Relaxed point defects in SnSi3Ge4 (P-43m)

Each is one defect in a periodic cell, named by the atoms that it adds and removes. Nearby atoms may have rearranged, and its site needn't be the most stable one. Unless it was free, the lattice is the bulk crystal's, which may come from another functional.

One Ge vacancy (Ge23Si18Sn6, charge -4), loosely relaxed in r2SCAN:
47
Lattice="-5.6869 -5.6869 5.6869 -5.6869 5.6869 5.6869 -5.6869 0 -11.3738" pbc="T T T"
Ge -7.276 1.506 -7.201
Si -8.618 -2.904 -5.751
Si -8.677 2.89 -5.751
Sn -5.743 -0.013 -5.737
Sn -10.342 -4.614 -4.619
Ge -7.224 -1.544 -4.256
Ge -9.923 1.466 -4.229
Si -11.44 2.886 -2.972
Si -11.448 -2.89 -2.907
Si -8.568 -0.046 -2.876
Si -5.7 2.795 -2.886
Si -2.767 0.009 -2.797
Ge -12.905 1.507 -1.586
Ge -7.208 -4.263 -1.528
Ge -9.945 -1.535 -1.529
Ge -4.177 -1.525 -1.521
Ge -7.191 1.428 -1.503
Ge -9.922 4.137 -1.52
Sn -11.45 -0.021 -0.058
Si -8.559 -2.879 -0.03
Sn -5.672 -0.043 0.003
Si -8.561 2.8 -0.014
Ge -9.882 -4.272 1.475
Ge -7.179 -1.55 1.482
Ge -12.917 -1.547 1.46
Ge -9.927 1.429 1.46
Ge -4.195 1.5 1.478
Ge -7.187 4.151 1.483
Si -2.769 -0.05 2.7
Si -8.552 -0.051 2.817
Si -14.293 -0.048 2.781
Si -11.406 2.818 2.821
Si -5.735 -2.948 2.889
Si -5.66 2.873 2.886
Ge -4.18 -1.481 4.093
Ge -9.881 -1.563 4.184
Ge -7.19 1.463 4.163
Ge -6.859 -4.546 4.478
Ge -4.614 4.492 4.509
Si -8.454 -2.956 5.618
Sn -5.713 -0.061 5.656
Sn -11.366 -0.034 5.672
Si -8.456 2.884 5.694
Ge -6.828 4.504 6.773
Ge -9.874 1.5 7.145
Ge -7.275 -1.48 7.187
Si -8.678 -0.05 8.59

One Ge vacancy (Ge23Si18Sn6, charge +2), loosely relaxed in r2SCAN:
47
Lattice="-5.6869 -5.6869 5.6869 -5.6869 5.6869 5.6869 -5.6869 0 -11.3738" pbc="T T T"
Ge -7.165 -1.454 -9.884
Ge -7.205 1.494 -7.159
Si -8.579 -2.902 -5.814
Sn -5.715 -0.054 -5.692
Si -8.554 2.847 -5.645
Sn -10.32 -4.664 -4.682
Ge -7.244 -1.569 -4.248
Ge -9.882 1.441 -4.219
Si -11.479 -2.922 -2.931
Si -8.541 -0.061 -2.871
Si -5.69 2.784 -2.858
Si -11.302 2.861 -2.898
Si -2.826 -0.061 -2.816
Ge -7.245 -4.239 -1.581
Ge -9.906 -1.59 -1.578
Ge -12.859 1.513 -1.577
Ge -4.248 -1.505 -1.509
Ge -7.189 1.438 -1.502
Ge -9.871 4.17 -1.477
Ge -15.578 -1.408 -1.421
Sn -11.386 -0.053 -0.096
Si -8.566 -2.912 -0.042
Sn -5.711 -0.023 0.026
Si -8.534 2.798 -0.005
Ge -9.912 1.437 1.449
Ge -9.882 -4.25 1.493
Ge -12.819 -1.528 1.47
Ge -7.231 -1.548 1.475
Ge -4.245 1.529 1.53
Ge -7.188 4.198 1.463
Si -5.673 -2.873 2.823
Si -14.271 -0.108 2.757
Si -8.569 -0.046 2.823
Si -2.856 0.048 2.826
Si -11.414 2.796 2.796
Si -5.758 2.905 2.9
Ge -4.211 -1.495 4.143
Ge -9.897 -1.541 4.177
Ge -7.207 1.456 4.173
Ge -7.143 -4.227 4.259
Sn -11.407 -0.015 5.62
Si -8.512 2.872 5.618
Si -8.564 -2.854 5.726
Sn -5.705 -0.009 5.66
Ge -9.907 1.503 7.114
Ge -7.223 -1.481 7.168
Si -8.568 0.051 8.495

One Ge vacancy (Ge23Si18Sn6, charge -2), loosely relaxed in r2SCAN:
47
Lattice="-5.6869 -5.6869 5.6869 -5.6869 5.6869 5.6869 -5.6869 0 -11.3738" pbc="T T T"
Ge -6.937 -1.247 -9.965
Ge -7.235 1.477 -7.161
Si -8.696 -3.009 -5.804
Sn -5.714 -0.052 -5.695
Si -8.555 2.844 -5.692
Sn -10.58 -4.913 -4.898
Ge -7.283 -1.606 -4.291
Ge -9.9 1.469 -4.216
Si -11.505 -3.017 -3.02
Si -8.562 -0.072 -2.889
Si -11.382 2.846 -2.874
Si -5.686 2.792 -2.863
Si -2.747 0.018 -2.752
Ge -7.276 -4.281 -1.599
Ge -9.96 -1.624 -1.626
Ge -12.871 1.485 -1.569
Ge -4.196 -1.5 -1.505
Ge -7.185 1.425 -1.499
Ge -9.878 4.139 -1.482
Ge -15.63 -1.241 -1.241
Si -8.578 -2.895 -0.064
Sn -11.409 -0.069 -0.087
Sn -5.666 0.003 0.032
Si -8.525 2.808 0.015
Ge -7.214 -1.516 1.442
Ge -9.923 1.434 1.448
Ge -9.868 -4.26 1.504
Ge -12.854 -1.547 1.481
Ge -4.193 1.549 1.535
Ge -7.159 4.202 1.51
Si -14.362 -0.106 2.688
Si -5.745 -2.866 2.829
Si -8.551 -0.014 2.826
Si -2.835 -0.014 2.818
Si -11.423 2.814 2.808
Si -5.666 2.955 2.959
Ge -4.22 -1.49 4.119
Ge -9.906 -1.513 4.181
Ge -7.178 1.503 4.198
Ge -6.955 -4.283 4.421
Si -8.529 -2.862 5.642
Sn -11.388 0.014 5.646
Sn -5.699 -0.029 5.667
Si -8.432 2.948 5.703
Ge -7.249 -1.483 7.148
Ge -9.879 1.536 7.138
Si -8.572 -0.008 8.514

One Ge vacancy (Ge23Si18Sn6, charge -3, atomic moments summing to 0.5 μB), loosely relaxed in r2SCAN:
47
Lattice="-5.6869 -5.6869 5.6869 -5.6869 5.6869 5.6869 -5.6869 0 -11.3738" pbc="T T T"
Ge -7.255 1.479 -7.186
Si -8.639 -2.936 -5.789
Sn -5.721 -0.033 -5.717
Si -8.617 2.857 -5.732
Sn -10.412 -4.714 -4.736
Ge -12.569 4.468 -4.46
Ge -7.249 -1.569 -4.27
Ge -9.912 1.467 -4.223
Si -11.486 -2.944 -2.959
Si -8.569 -0.058 -2.881
Si -5.695 2.792 -2.874
Si -11.422 2.863 -2.932
Si -2.755 0.013 -2.767
Ge -7.244 -4.271 -1.565
Ge -9.958 -1.579 -1.577
Ge -12.889 1.488 -1.584
Ge -4.188 -1.514 -1.508
Ge -7.189 1.426 -1.501
Ge -9.907 4.129 -1.505
Ge -15.815 -1.216 -1.189
Sn -11.433 -0.043 -0.071
Si -8.573 -2.886 -0.049
Sn -5.668 -0.016 0.018
Si -8.543 2.805 0.001
Ge -9.872 -4.265 1.494
Ge -12.883 -1.561 1.46
Ge -7.198 -1.531 1.457
Ge -9.923 1.429 1.453
Ge -4.19 1.526 1.507
Ge -7.171 4.177 1.5
Si -14.315 -0.092 2.739
Si -2.797 -0.043 2.747
Si -8.551 -0.032 2.822
Si -11.411 2.815 2.812
Si -5.751 -2.907 2.861
Si -5.66 2.911 2.924
Ge -4.204 -1.481 4.097
Ge -9.896 -1.536 4.183
Ge -7.185 1.483 4.182
Ge -6.906 -4.409 4.461
Si -8.494 -2.906 5.626
Sn -11.38 -0.01 5.659
Sn -5.705 -0.045 5.661
Si -8.453 2.906 5.705
Ge -7.268 -1.476 7.164
Ge -9.885 1.515 7.15
Si -8.636 -0.04 8.557

One Ge vacancy (Ge23Si18Sn6, charge +1, atomic moments summing to 0.5 μB), loosely relaxed in r2SCAN:
47
Lattice="-5.6869 -5.6869 5.6869 -5.6869 5.6869 5.6869 -5.6869 0 -11.3738" pbc="T T T"
Ge -7.212 1.493 -7.168
Si -8.583 -2.914 -5.829
Sn -5.719 -0.056 -5.704
Si -8.541 2.857 -5.676
Sn -10.295 -4.743 -4.75
Ge -7.25 -1.576 -4.259
Ge -9.876 1.461 -4.24
Si -11.47 -2.973 -2.977
Si -8.552 -0.061 -2.882
Si -5.682 2.781 -2.855
Si -11.32 2.886 -2.937
Si -2.839 -0.068 -2.812
Ge -7.248 -4.252 -1.582
Ge -9.921 -1.608 -1.601
Ge -12.848 1.521 -1.601
Ge -4.262 -1.513 -1.505
Ge -7.189 1.425 -1.5
Ge -9.876 4.162 -1.489
Ge -15.602 -1.268 -1.289
Sn -11.39 -0.051 -0.11
Si -8.57 -2.911 -0.049
Sn -5.703 -0.012 0.049
Si -8.533 2.796 -0.006
Ge -1.469 -1.364 1.427
Ge -9.911 1.427 1.443
Ge -9.88 -4.259 1.492
Ge -7.223 -1.559 1.482
Ge -12.806 -1.546 1.464
Ge -7.182 4.192 1.48
Ge -4.259 1.558 1.557
Si -14.26 -0.123 2.746
Si -8.556 -0.037 2.828
Si -2.872 0.045 2.825
Si -11.419 2.792 2.795
Si -5.691 -2.907 2.851
Si -5.725 2.961 2.96
Ge -4.222 -1.496 4.137
Ge -9.892 -1.536 4.183
Ge -7.196 1.478 4.184
Ge -7.161 -4.279 4.315
Sn -11.405 -0.014 5.632
Si -8.518 2.881 5.637
Si -8.571 -2.857 5.726
Sn -5.707 -0.012 5.664
Ge -9.893 1.495 7.133
Ge -7.217 -1.489 7.163
Si -8.554 0.022 8.503

One Ge vacancy (Ge23Si18Sn6, charge -1, atomic moments summing to 0.5 μB), loosely relaxed in r2SCAN:
47
Lattice="-5.6869 -5.6869 5.6869 -5.6869 5.6869 5.6869 -5.6869 0 -11.3738" pbc="T T T"
Ge -7.025 -1.225 -10.013
Ge -7.23 1.482 -7.167
Si -8.638 -2.973 -5.823
Sn -5.723 -0.057 -5.702
Si -8.545 2.85 -5.696
Sn -10.422 -4.866 -4.841
Ge -7.274 -1.596 -4.278
Ge -9.891 1.475 -4.232
Si -11.486 -3.019 -3.014
Si -8.567 -0.066 -2.886
Si -5.683 2.788 -2.861
Si -11.368 2.89 -2.931
Si -2.799 -0.027 -2.778
Ge -7.266 -4.269 -1.587
Ge -9.954 -1.622 -1.622
Ge -12.85 1.507 -1.603
Ge -4.237 -1.507 -1.501
Ge -7.188 1.422 -1.499
Ge -9.886 4.146 -1.49
Ge -15.601 -1.217 -1.238
Si -8.581 -2.899 -0.057
Sn -11.401 -0.054 -0.102
Si -8.528 2.804 0.005
Sn -5.689 -0.003 0.053
Ge -9.92 1.43 1.445
Ge -9.876 -4.266 1.499
Ge -12.828 -1.553 1.465
Ge -7.217 -1.547 1.475
Ge -7.166 4.2 1.5
Ge -4.232 1.559 1.557
Si -14.307 -0.122 2.718
Si -8.551 -0.017 2.83
Si -2.857 0.009 2.819
Si -11.426 2.805 2.805
Si -5.726 -2.912 2.861
Si -5.685 2.977 2.98
Ge -4.226 -1.496 4.127
Ge -9.896 -1.526 4.184
Ge -7.184 1.501 4.2
Ge -7.06 -4.328 4.411
Sn -11.391 0.003 5.642
Si -8.553 -2.865 5.684
Sn -5.7 -0.022 5.666
Si -8.47 2.933 5.681
Ge -9.875 1.52 7.139
Ge -7.227 -1.493 7.15
Si -8.552 -0.006 8.503

One Si vacancy (Ge24Si17Sn6, charge -4), loosely relaxed in r2SCAN:
47
Lattice="-5.6869 -5.6869 5.6869 -5.6869 5.6869 5.6869 -5.6869 0 -11.3738" pbc="T T T"
Ge -7.161 -1.455 -9.886
Si -8.489 0.022 -8.451
Ge -6.983 1.713 -7.457
Ge -9.877 -1.486 -7.128
Sn -5.781 0.072 -5.778
Si -8.473 2.77 -5.762
Sn -11.274 -5.618 -5.605
Si -8.587 -2.916 -5.61
Sn -11.439 -0.076 -5.59
Ge -7.182 -1.454 -4.221
Ge -9.868 1.489 -4.222
Ge -10.084 -3.972 -3.919
Ge -12.702 -1.7 -3.948
Si -5.712 -2.84 -2.86
Si -8.576 -0.025 -2.793
Si -2.845 0.007 -2.844
Si -11.375 2.827 -2.843
Ge -10.035 -1.7 -1.738
Ge -7.205 -4.21 -1.496
Ge -15.56 -1.459 -1.468
Ge -4.206 -1.492 -1.493
Ge -12.877 1.488 -1.463
Ge -7.173 1.496 -1.505
Ge -9.895 4.229 -1.49
Sn -11.301 -0.079 -0.101
Si -8.58 -2.779 -0.05
Sn -5.69 0.012 0.009
Si -8.539 2.853 0
Ge -9.892 -4.213 1.44
Ge -12.869 -1.481 1.439
Ge -7.183 -1.5 1.489
Ge -9.919 1.471 1.465
Ge -4.168 1.475 1.494
Ge -7.165 4.2 1.493
Si -11.373 -2.832 2.813
Si -14.263 0.026 2.762
Si -8.529 0.019 2.843
Si -5.69 -2.834 2.873
Si -5.664 2.844 2.858
Ge -7.17 -4.215 4.247
Ge -9.874 -1.501 4.198
Ge -7.138 1.472 4.219
Si -8.479 -2.779 5.738
Sn -11.369 0.012 5.675
Si -8.519 2.851 5.688
Ge -9.886 1.494 7.192
Si -8.481 -0.026 8.478

One Si vacancy (Ge24Si17Sn6, charge -2, atomic moments summing to 1.1 μB), loosely relaxed in r2SCAN:
47
Lattice="-5.6869 -5.6869 5.6869 -5.6869 5.6869 5.6869 -5.6869 0 -11.3738" pbc="T T T"
Ge -7.187 -1.445 -9.862
Si -8.57 0.016 -8.481
Ge -7.195 1.735 -7.427
Ge -9.894 -1.496 -7.114
Sn -5.723 0.154 -5.861
Si -8.495 -2.867 -5.661
Si -8.565 2.82 -5.711
Sn -11.337 -5.528 -5.518
Sn -11.45 -0.15 -5.524
Ge -7.111 -1.409 -4.294
Ge -9.906 1.466 -4.205
Ge -9.872 -3.944 -3.938
Ge -12.901 -1.715 -3.934
Si -8.499 -0.004 -2.869
Si -2.845 0.007 -2.844
Si -11.378 2.847 -2.843
Ge -9.837 -1.716 -1.752
Ge -7.128 -4.213 -1.502
Ge -4.196 -1.503 -1.505
Ge -12.842 1.466 -1.48
Ge -7.165 1.498 -1.515
Ge -9.871 4.238 -1.516
Ge -15.635 -1.408 -1.394
Sn -11.293 -0.156 -0.167
Si -8.497 -2.833 -0.036
Sn -5.701 -0.003 -0.012
Si -8.534 2.852 -0.018
Ge -9.872 -4.197 1.438
Ge -12.854 -1.492 1.428
Ge -9.895 1.424 1.412
Ge -7.169 -1.491 1.489
Ge -4.241 1.474 1.5
Ge -7.173 4.188 1.505
Si -11.363 -2.84 2.808
Si -14.178 0.019 2.794
Si -8.529 0.002 2.842
Si -11.361 2.844 2.773
Si -5.699 -2.841 2.876
Si -5.699 2.845 2.911
Ge -7.191 -4.195 4.247
Ge -9.886 -1.496 4.194
Ge -7.16 1.427 4.271
Si -8.561 -2.83 5.726
Sn -11.354 -0.006 5.694
Si -8.525 2.85 5.705
Ge -9.894 1.495 7.199
Si -8.559 -0.005 8.551

One Si vacancy (Ge24Si17Sn6, charge -3, atomic moments summing to 0.6 μB), loosely relaxed in r2SCAN:
47
Lattice="-5.6869 -5.6869 5.6869 -5.6869 5.6869 5.6869 -5.6869 0 -11.3738" pbc="T T T"
Ge -7.178 -1.439 -9.86
Si -8.516 0.051 -8.448
Ge -7.079 1.76 -7.4
Ge -9.883 -1.48 -7.128
Sn -5.759 0.114 -5.808
Si -8.519 -2.88 -5.66
Si -8.538 2.791 -5.717
Sn -11.321 -5.559 -5.558
Sn -11.46 -0.11 -5.571
Ge -7.134 -1.441 -4.256
Ge -9.905 1.467 -4.206
Ge -9.956 -3.92 -3.96
Ge -12.771 -1.742 -3.972
Si -8.552 -0.042 -2.837
Si -2.845 0.004 -2.843
Si -11.378 2.84 -2.841
Ge -9.931 -1.748 -1.719
Ge -7.16 -4.208 -1.488
Ge -4.2 -1.501 -1.495
Ge -12.858 1.464 -1.491
Ge -7.182 1.481 -1.515
Ge -9.891 4.243 -1.502
Ge -15.596 -1.427 -1.426
Sn -11.312 -0.133 -0.14
Si -8.524 -2.816 -0.021
Sn -5.691 0.01 0.003
Si -8.539 2.852 -0.019
Ge -9.886 -4.21 1.445
Ge -12.884 -1.483 1.439
Ge -9.906 1.437 1.427
Ge -7.166 -1.494 1.495
Ge -4.197 1.489 1.498
Ge -7.174 4.195 1.493
Si -11.388 -2.839 2.807
Si -14.229 0.046 2.786
Si -8.533 0.006 2.842
Si -11.374 2.837 2.802
Si -5.682 -2.842 2.876
Si -5.684 2.855 2.884
Ge -7.189 -4.199 4.243
Ge -9.893 -1.504 4.187
Ge -7.15 1.455 4.236
Si -8.526 -2.791 5.717
Sn -11.358 0.002 5.687
Si -8.517 2.852 5.702
Ge -9.879 1.487 7.201
Si -8.498 -0.045 8.491

One Si vacancy (Ge24Si17Sn6, charge -1, atomic moments summing to 0.5 μB), loosely relaxed in r2SCAN:
47
Lattice="-5.6869 -5.6869 5.6869 -5.6869 5.6869 5.6869 -5.6869 0 -11.3738" pbc="T T T"
Ge -7.202 -1.431 -9.833
Ge -7.263 1.783 -7.411
Ge -9.903 -1.493 -7.107
Sn -5.703 0.202 -5.905
Si -8.444 -2.831 -5.686
Si -8.613 2.84 -5.688
Sn -11.374 -5.459 -5.453
Sn -11.472 -0.186 -5.497
Ge -7.061 -1.384 -4.33
Ge -9.934 1.45 -4.2
Ge -9.768 -3.89 -3.938
Ge -12.962 -1.75 -3.928
Si -8.479 -0.015 -2.914
Si -2.845 0.005 -2.841
Si -11.38 2.853 -2.84
Ge -9.744 -1.772 -1.774
Ge -7.079 -4.218 -1.496
Ge -4.192 -1.514 -1.51
Ge -12.833 1.448 -1.494
Ge -7.175 1.485 -1.526
Ge -9.866 4.248 -1.53
Ge -15.667 -1.367 -1.35
Sn -11.294 -0.213 -0.224
Si -8.453 -2.872 -0.026
Sn -5.706 -0.009 -0.02
Si -8.532 2.852 -0.034
Ge -9.869 -4.194 1.438
Ge -12.862 -1.493 1.415
Ge -9.878 1.386 1.373
Ge -7.163 -1.493 1.489
Ge -4.273 1.484 1.508
Ge -7.182 4.183 1.508
Si -11.338 2.833 2.742
Si -11.378 -2.845 2.799
Si -14.143 0.033 2.817
Si -8.532 -0.016 2.841
Si -5.698 -2.847 2.882
Si -2.911 0.04 2.898
Si -5.72 2.856 2.944
Ge -9.901 -1.505 4.187
Ge -7.207 -4.181 4.251
Ge -7.176 1.406 4.291
Si -8.601 -2.841 5.719
Sn -11.337 -0.02 5.709
Si -8.524 2.855 5.717
Ge -9.889 1.496 7.211
Si -8.576 -0.012 8.566

One Sn vacancy (Ge24Si18Sn5, charge -4), loosely relaxed in r2SCAN:
47
Lattice="-5.6869 -5.6869 5.6869 -5.6869 5.6869 5.6869 -5.6869 0 -11.3738" pbc="T T T"
Si -8.417 -0.041 -8.627
Ge -9.839 -1.475 -7.219
Ge -7.222 1.532 -7.185
Si -8.639 -2.932 -5.656
Sn -5.718 0.007 -5.698
Si -8.639 2.93 -5.735
Ge -12.472 4.551 -4.574
Ge -10.242 -4.517 -4.53
Ge -7.209 -1.526 -4.221
Ge -9.893 1.501 -4.201
Si -11.353 -2.925 -2.936
Si -11.426 2.925 -2.939
Si -5.688 -2.839 -2.839
Si -8.535 -0.011 -2.844
Si -2.733 0.049 -2.749
Ge -7.192 -4.234 -1.517
Ge -9.908 -1.526 -1.519
Ge -4.148 -1.492 -1.489
Ge -12.895 1.532 -1.539
Ge -7.157 1.465 -1.471
Ge -9.897 4.2 -1.521
Sn -11.414 -0.002 -0.05
Si -8.527 -2.851 -0.002
Sn -5.638 -0.006 0.042
Si -8.529 2.856 -0.002
Ge -9.86 -4.235 1.513
Ge -12.905 -1.487 1.481
Ge -7.144 -1.525 1.515
Ge -9.897 1.466 1.466
Ge -4.159 1.53 1.532
Ge -7.159 4.198 1.515
Si -14.321 0.052 2.745
Si -11.369 -2.84 2.834
Si -8.52 -0.012 2.839
Si -5.704 -2.927 2.933
Si -5.631 2.921 2.929
Ge -9.843 -1.53 4.216
Ge -7.161 1.502 4.194
Ge -6.808 -4.529 4.536
Ge -4.584 4.544 4.562
Si -8.413 -2.935 5.652
Sn -11.336 0.004 5.692
Sn -5.685 -0.027 5.684
Si -8.418 2.927 5.728
Ge -7.215 -1.475 7.215
Ge -9.834 1.53 7.18
Si -8.639 -0.043 8.623

One Sn vacancy (Ge24Si18Sn5, charge -2), loosely relaxed in r2SCAN:
47
Lattice="-5.6869 -5.6869 5.6869 -5.6869 5.6869 5.6869 -5.6869 0 -11.3738" pbc="T T T"
Ge -6.949 -0.999 -10.104
Si -8.537 0.018 -8.518
Ge -7.258 1.565 -7.149
Si -8.639 -3.001 -5.683
Sn -5.762 -0.009 -5.698
Si -8.636 3.016 -5.709
Ge -10.123 -4.654 -4.422
Ge -7.247 -1.564 -4.234
Ge -12.847 -1.535 -4.205
Ge -9.897 1.546 -4.223
Si -11.356 -3 -2.951
Si -11.383 3.005 -2.955
Si -8.549 -0.006 -2.873
Si -5.699 -2.85 -2.849
Si -2.823 0.001 -2.831
Ge -9.894 -1.564 -1.557
Ge -12.843 1.557 -1.581
Ge -7.158 -4.232 -1.495
Ge -4.204 -1.47 -1.506
Ge -7.17 1.451 -1.48
Ge -9.878 4.215 -1.486
Sn -11.377 -0.002 -0.078
Si -8.527 -2.867 -0.002
Si -8.527 2.839 -0.002
Sn -5.674 -0.004 0.073
Ge -9.896 -4.234 1.489
Ge -12.852 -1.468 1.498
Ge -9.883 1.452 1.478
Ge -7.174 4.217 1.481
Ge -7.154 -1.565 1.553
Ge -4.214 1.559 1.572
Si -11.357 -2.848 2.842
Si -14.233 0.002 2.827
Si -5.695 -3.007 2.947
Si -8.503 -0.007 2.867
Si -5.673 3.001 2.944
Ge -9.805 -1.565 4.227
Ge -4.208 -1.535 4.201
Ge -7.157 1.546 4.217
Ge -6.936 -4.663 4.43
Si -8.414 -3 5.674
Sn -11.292 -0.009 5.689
Sn -5.685 0.002 5.686
Si -8.42 3.017 5.702
Ge -9.795 1.559 7.145
Si -8.52 0.006 8.514
Ge -10.112 -1.007 10.099

One Sn vacancy (Ge24Si18Sn5, charge -3, atomic moments summing to 0.5 μB), loosely relaxed in r2SCAN:
47
Lattice="-5.6869 -5.6869 5.6869 -5.6869 5.6869 5.6869 -5.6869 0 -11.3738" pbc="T T T"
Ge -6.881 -1.06 -10.161
Si -8.487 -0.01 -8.561
Ge -7.241 1.548 -7.161
Si -8.642 -2.976 -5.669
Sn -5.741 -0.003 -5.696
Si -8.636 2.977 -5.723
Ge -10.179 -4.599 -4.461
Ge -12.87 -1.511 -4.189
Ge -7.231 -1.549 -4.229
Ge -9.893 1.526 -4.213
Si -11.356 -2.966 -2.94
Si -8.544 -0.01 -2.859
Si -11.402 2.964 -2.943
Si -5.694 -2.843 -2.844
Si -2.783 0.026 -2.8
Ge -12.868 1.542 -1.562
Ge -7.174 -4.23 -1.503
Ge -9.905 -1.544 -1.537
Ge -4.178 -1.477 -1.501
Ge -7.162 1.46 -1.478
Ge -9.886 4.207 -1.501
Sn -11.394 0.001 -0.063
Si -8.528 -2.855 -0.002
Si -8.526 2.847 -0.002
Sn -5.658 -0.004 0.056
Ge -9.881 -4.232 1.498
Ge -12.877 -1.474 1.491
Ge -7.146 -1.544 1.534
Ge -9.889 1.46 1.474
Ge -7.165 4.207 1.496
Ge -4.188 1.543 1.552
Si -11.362 -2.84 2.837
Si -14.273 0.027 2.794
Si -5.698 -2.971 2.937
Si -8.51 -0.009 2.854
Si -5.65 2.962 2.935
Ge -9.822 -1.548 4.224
Ge -4.185 -1.511 4.184
Ge -7.158 1.526 4.206
Ge -6.88 -4.608 4.469
Si -8.413 -2.974 5.66
Sn -11.314 -0.001 5.688
Sn -5.685 -0.01 5.686
Si -8.418 2.978 5.712
Ge -9.811 1.545 7.157
Si -8.572 -0.02 8.559
Ge -10.181 -1.065 10.16

One Sn vacancy (Ge24Si18Sn5, charge -1, atomic moments summing to 0.5 μB), relaxed in r2SCAN:
47
Lattice="-5.6869 -5.6869 5.6869 -5.6869 5.6869 5.6869 -5.6869 0 -11.3738" pbc="T T T"
Ge -7.217 1.528 -7.184
Si -8.564 -2.934 -5.729
Sn -5.721 -0.008 -5.702
Si -8.562 2.954 -5.708
Ge -9.989 -4.563 -4.49
Ge -12.841 -1.519 -4.201
Ge -7.218 -1.537 -4.236
Ge -9.873 1.533 -4.235
Si -11.35 -3.009 -2.988
Si -11.364 3.022 -3.01
Si -8.539 -0.007 -2.87
Si -14.182 0.014 -2.847
Si -2.848 -0.025 -2.792
Si -5.662 2.83 -2.836
Ge -9.885 -1.577 -1.572
Ge -12.809 1.582 -1.61
Ge -7.174 -4.232 -1.511
Ge -4.247 -1.494 -1.489
Ge -7.167 1.454 -1.469
Ge -9.873 4.221 -1.514
Ge -15.666 -1.069 -1.22
Sn -11.366 0 -0.102
Si -8.527 -2.875 -0.003
Si -8.526 2.847 -0.003
Sn -5.685 -0.001 0.096
Ge -1.404 -1.073 1.22
Ge -9.878 -4.234 1.505
Ge -12.811 -1.49 1.479
Ge -9.881 1.452 1.464
Ge -7.182 4.223 1.508
Ge -7.162 -1.581 1.568
Ge -4.249 1.584 1.602
Si -14.209 -0.023 2.789
Si -2.876 0.023 2.843
Si -11.394 2.826 2.826
Si -8.513 -0.009 2.863
Si -5.701 -3.015 2.988
Si -5.693 3.021 2.999
Ge -9.831 -1.54 4.228
Ge -4.212 -1.521 4.199
Ge -7.179 1.533 4.228
Ge -7.067 -4.575 4.5
Si -8.486 -2.934 5.723
Sn -11.331 -0.01 5.693
Sn -5.685 0.009 5.686
Si -8.497 2.951 5.698
Ge -9.838 1.523 7.181

One interstitial Ge atom (Ge25Si18Sn6, charge +2), relaxed in r2SCAN:
49
Lattice="-5.6869 -5.6869 5.6869 -5.6869 5.6869 5.6869 -5.6869 0 -11.3738" pbc="T T T"
Ge -7.241 1.411 -7.137
Si -8.47 -2.93 -5.721
Sn -5.661 0 -5.694
Si -8.532 2.849 -5.694
Ge -9.959 -1.397 -4.276
Ge -9.878 -4.304 -4.191
Ge -7.086 -1.516 -4.187
Ge -9.9 1.506 -4.212
Si -11.418 -2.937 -2.783
Si -8.465 0.022 -2.773
Si -2.854 -0.022 -2.845
Si -11.391 2.846 -2.84
Ge -7.165 -4.233 -1.484
Ge -4.218 -1.482 -1.49
Ge -12.825 1.413 -1.545
Ge -9.889 4.175 -1.49
Ge -9.877 -1.534 -1.406
Ge -7.132 1.551 -1.436
Si -8.494 -2.898 0.026
Sn -11.386 -0.016 0.01
Sn -5.696 -0.004 -0.001
Si -8.539 2.855 0.016
Ge -9.884 -4.214 1.501
Ge -12.854 -1.519 1.49
Ge -7.162 -1.497 1.485
Ge -9.887 1.474 1.469
Ge -4.21 1.48 1.477
Ge -7.178 4.22 1.473
Si -5.714 -2.89 2.835
Si -11.353 -2.845 2.843
Si -8.548 -0.022 2.813
Si -2.868 -0.024 2.828
Si -5.68 2.867 2.802
Si -14.189 -0.049 2.868
Si -11.35 2.789 2.877
Ge -7.291 1.601 4.077
Ge -7.192 -4.23 4.188
Ge -9.875 -1.491 4.202
Ge -4.218 -1.521 4.159
Ge -4.206 4.187 4.195
Sn -5.83 0.115 5.539
Si -8.538 -2.882 5.659
Sn -11.364 -0.014 5.677
Si -8.566 2.862 5.695
Sn -5.712 5.662 5.662
Ge -7.207 -1.508 7.153
Ge -9.894 1.475 7.163
Ge -7.18 4.187 7.173
Si -8.55 -0.013 8.515

One interstitial Ge atom (Ge25Si18Sn6, charge -2), loosely relaxed in r2SCAN:
49
Lattice="-5.6869 -5.6869 5.6869 -5.6869 5.6869 5.6869 -5.6869 0 -11.3738" pbc="T T T"
Ge -7.158 -1.463 -9.88
Ge -7.127 1.523 -7.291
Sn -5.436 0.103 -5.943
Si -8.47 -2.632 -5.797
Si -8.534 2.773 -5.785
Sn -11.311 -5.635 -5.639
Ge -9.936 -3.83 -4.388
Ge -7.058 -1.272 -4.339
Ge -9.892 1.463 -4.248
Si -11.432 -2.656 -2.91
Si -5.566 -2.564 -2.908
Si -8.507 0.032 -2.867
Si -11.46 2.701 -2.88
Si -5.602 2.73 -2.907
Si -2.702 0.078 -2.822
Ge -9.045 -4.544 -2.313
Ge -9.921 -1.367 -1.465
Ge -4.076 -1.339 -1.484
Ge -12.99 1.48 -1.51
Ge -7.159 1.496 -1.484
Ge -7.041 -3.577 -1.395
Ge -9.963 3.759 -1.393
Sn -5.674 0.024 0.009
Si -8.523 -2.571 0.144
Sn -11.479 0.06 0.056
Si -8.567 2.652 0.156
Ge -12.792 -1.724 1.372
Ge -9.746 -4.221 1.458
Ge -4.189 1.547 1.457
Ge -7.195 4.195 1.48
Ge -7.177 -1.301 1.638
Ge -9.959 1.428 1.648
Si -5.655 -2.777 2.802
Si -2.821 0.073 2.761
Si -5.689 2.88 2.832
Si -8.556 0.065 3.003
Si -13.715 -0.939 3.379
Ge -4.174 -1.374 4.088
Ge -7.084 -4.109 4.234
Ge -9.908 -1.512 4.193
Ge -7.188 1.587 4.247
Sn -11.742 -0.082 5.314
Sn -5.708 0.014 5.633
Si -8.533 -2.779 5.695
Si -8.562 2.886 5.724
Ge -10.095 1.432 7.001
Ge -7.278 -1.33 7.168
Si -8.705 0.096 8.474
Ge -9.901 -1.465 9.873
